Relaxed structures: SrCuGe

Films of SrCuGe with (11-20) faces were cut to different thicknesses. Each has the bulk's composition, and bare surfaces. Indices refer to the conventional cell of the ordered crystal (P-6m2). The in-plane lattice was held at the bulk's, and all atoms relaxed.

SrCuGe (P-6m2), relaxed in r2SCAN:
{"group": "P-6m2", "cell": {"a": 4.167, "c": 4.661}, "sites": [["Cu", "1b", 0, 0, 0.5], ["Ge", "1d", "1/3", "2/3", 0.5], ["Sr", "1e", "2/3", "1/3", 0]]}

SrCuGe (P-6m2), relaxed in PBEsol:
{"group": "P-6m2", "cell": {"a": 4.145, "c": 4.577}, "sites": [["Cu", "1b", 0, 0, 0.5], ["Ge", "1d", "1/3", "2/3", 0.5], ["Sr", "1e", "2/3", "1/3", 0]]}

The (11-20) surface of SrCuGe (P-6m2), 6.2 Å film, relaxed in r2SCAN:
9
Lattice="4.6614 0 0 0 7.2174 0 0 0 17.1616" pbc="T T F"
Sr 0 3.635 6.532
Ge 2.331 5.988 6.549
Cu 2.331 1.065 6.796
Sr 0 0.032 8.581
Ge 2.331 2.569 8.581
Cu 2.331 4.893 8.581
Cu 2.331 1.065 10.366
Sr 0 3.635 10.63
Ge 2.331 5.988 10.613

The (11-20) surface of SrCuGe (P-6m2), 6.2 Å film, relaxed in PBEsol:
9
Lattice="4.5772 0 0 0 7.1793 0 0 0 17.1616" pbc="T T F"
Sr 0 3.596 6.54
Ge 2.289 5.954 6.531
Cu 2.289 1.072 6.774
Sr 0 0.036 8.581
Ge 2.289 2.556 8.581
Cu 2.289 4.88 8.581
Cu 2.289 1.072 10.387
Sr 0 3.596 10.622
Ge 2.289 5.954 10.631

The (11-20) surface of SrCuGe (P-6m2), 8.3 Å film, relaxed in r2SCAN:
12
Lattice="4.6614 0 0 0 7.2174 0 0 0 19.2423" pbc="T T F"
Ge 2.331 5.926 6.444
Sr 0 3.622 6.467
Cu 2.331 1.012 6.793
Sr 0 0.041 8.588
Ge 2.331 2.527 8.581
Cu 2.331 4.915 8.57
Cu 2.331 1.306 10.672
Sr 0 3.65 10.654
Ge 2.331 6.136 10.661
Cu 2.331 4.62 12.45
Sr 0 0.014 12.775
Ge 2.331 2.317 12.798

The (11-20) surface of SrCuGe (P-6m2), 8.3 Å film, relaxed in PBEsol:
12
Lattice="4.5772 0 0 0 7.1793 0 0 0 19.2423" pbc="T T F"
Ge 2.289 5.893 6.441
Sr 0 3.588 6.496
Cu 2.289 1.016 6.789
Sr 0 0.043 8.591
Ge 2.289 2.514 8.589
Cu 2.289 4.894 8.578
Cu 2.289 1.305 10.665
Sr 0 3.633 10.651
Ge 2.289 6.103 10.653
Cu 2.289 4.605 12.454
Sr 0 7.178 12.746
Ge 2.289 2.304 12.801

The (11-20) surface of SrCuGe (P-6m2), 10.4 Å film, relaxed in r2SCAN:
15
Lattice="4.6614 0 0 0 7.2174 0 0 0 21.3231" pbc="T T F"
Sr 0 3.614 6.501
Ge 2.331 5.96 6.487
Cu 2.331 1.033 6.805
Sr 0 0.018 8.598
Ge 2.331 2.496 8.616
Cu 2.331 4.865 8.554
Cu 2.331 1.247 10.662
Sr 0 3.657 10.662
Ge 2.331 6.035 10.662
Sr 0 0.018 12.725
Ge 2.331 2.496 12.707
Cu 2.331 4.865 12.77
Cu 2.331 1.033 14.518
Sr 0 3.614 14.822
Ge 2.331 5.96 14.836

The (11-20) surface of SrCuGe (P-6m2), 10.4 Å film, relaxed in PBEsol:
15
Lattice="4.5772 0 0 0 7.1793 0 0 0 21.3231" pbc="T T F"
Sr 0 3.579 6.529
Ge 2.289 5.93 6.484
Cu 2.289 1.041 6.808
Sr 0 0.018 8.608
Ge 2.289 2.488 8.632
Cu 2.289 4.846 8.558
Cu 2.289 1.229 10.662
Sr 0 3.633 10.662
Ge 2.289 5.998 10.662
Sr 0 0.018 12.715
Ge 2.289 2.488 12.691
Cu 2.289 4.846 12.765
Cu 2.289 1.041 14.515
Sr 0 3.579 14.794
Ge 2.289 5.93 14.839

The (11-20) surface of SrCuGe (P-6m2), 12.5 Å film, relaxed in r2SCAN:
18
Lattice="4.6614 0 0 0 7.2174 0 0 0 23.4039" pbc="T T F"
Ge 2.331 5.91 6.425
Sr 0 3.582 6.464
Cu 2.331 0.989 6.827
Cu 2.331 4.894 8.547
Sr 0 0.007 8.599
Ge 2.331 2.519 8.611
Cu 2.331 1.248 10.66
Sr 0 3.664 10.66
Ge 2.331 6.056 10.669
Sr 0 0.055 12.744
Ge 2.331 2.447 12.735
Cu 2.331 4.856 12.744
Sr 0 3.616 14.805
Ge 2.331 6.128 14.793
Cu 2.331 1.286 14.857
Cu 2.331 4.598 16.577
Sr 0 7.191 16.94
Ge 2.331 2.302 16.979

The (11-20) surface of SrCuGe (P-6m2), 12.5 Å film, relaxed in PBEsol:
18
Lattice="4.5772 0 0 0 7.1793 0 0 0 23.4039" pbc="T T F"
Ge 2.289 5.887 6.438
Sr 0 3.553 6.513
Cu 2.289 1.002 6.831
Sr 0 0.008 8.615
Ge 2.289 2.503 8.637
Cu 2.289 4.87 8.559
Cu 2.289 1.234 10.666
Sr 0 3.642 10.67
Ge 2.289 6.017 10.672
Sr 0 0.053 12.734
Ge 2.289 2.428 12.732
Cu 2.289 4.824 12.738
Cu 2.289 1.28 14.845
Sr 0 3.598 14.789
Ge 2.289 6.093 14.767
Cu 2.289 4.592 16.573
Sr 0 7.143 16.891
Ge 2.289 2.297 16.965
